Crystal record: Ag4Bi3SbO4S4 (I4mm)

Ag4Bi3SbO4S4 was modelled from AgBiOS (P4/nmm; itself a constructed crystal) by replacing 25% of the Bi by Sb in an ordered pattern.

Structure relaxed by HSE06+D3 in the program VASP. Relaxed separately: r2SCAN+D3(BJ) (VASP) and the machine-learned potential SevenNet-l3i5+D3(BJ).

Computing times, on virtual CPUs of a shared Intel Xeon server
Method | k-points | One run
HSE06+D3 (VASP) | 3×3×3 | 12 min on 16 CPUs
r2SCAN+D3(BJ) (VASP) | 5×5×5 | 5.5 min on 2 CPUs
OFR2 (VASP) | 5×5×5 | 3.2 min on 2 CPUs
SevenNet-l3i5+D3(BJ) | n/a | under 1 s on 1 CPU
One run is the wall time to compute the 16-atom cell from scratch, at fixed geometry with those k-points, plus any analysis of its bands, orbitals and charges, which differs between methods. Semilocal runs correct the energies, forces and stresses of HSE06+D3 (VASP) for a coarse k-mesh, and a single run's time leaves them out.

A machine-learned potential finds that this structure, once disturbed, distorts and gains at least 13 meV per atom. Spin-orbit coupling is left out of the properties listed below, though the crystal holds Bi and Sb. The formation energy's elemental references include the S8 molecule. HSE06+D3 (VASP): In tests on layered crystals, this functional mostly had a layer's own lattice within 1%, but put the layers 2 to 3% too far apart. The HSE06+D3 k-mesh is coarse, which can put its gap about 0.05 eV off.

Band gap (eV): HSE06+D3 gives 1.25, r2SCAN+D3(BJ) gives 0.79
Formation energy (eV/atom): r2SCAN+D3(BJ) gives −0.756, SevenNet-l3i5+D3(BJ) gives −0.717
Volume per atom (Å³): HSE06+D3 gives 17.18, r2SCAN+D3(BJ) gives 17.31, SevenNet-l3i5+D3(BJ) gives 17.23
Harmonic-mean electron mass (m_e): r2SCAN+D3(BJ) gives 0.281

In HSE06+D3 the gap is indirect. Rev-vdW-DF2 in the program VASP disagrees on the band gap, giving 0.46 eV.

At 0 K, SevenNet-l3i5+D3(BJ) finds it unstable, with imaginary vibration at the zone centre (down to 33i cm⁻¹).

data_Ag4Bi3SbO4S4
_symmetry_space_group_name_H-M 'I4mm'
_symmetry_Int_Tables_number 107
_cell_length_a 5.508
_cell_length_b 5.508
_cell_length_c 18.123
_cell_angle_alpha 90
_cell_angle_beta 90
_cell_angle_gamma 90
loop_
_atom_site_label
_atom_site_fract_x
_atom_site_fract_y
_atom_site_fract_z
O1 0.2563 0.2563 0.4988
S1 0 0 0.1506
S2 0 0 0.6471
S3 0 0.5 0.3487
Ag1 0.2511 0.2511 0.251
Sb1 0 0 0.94
Bi1 0 0 0.4275
Bi2 0 0.5 0.0692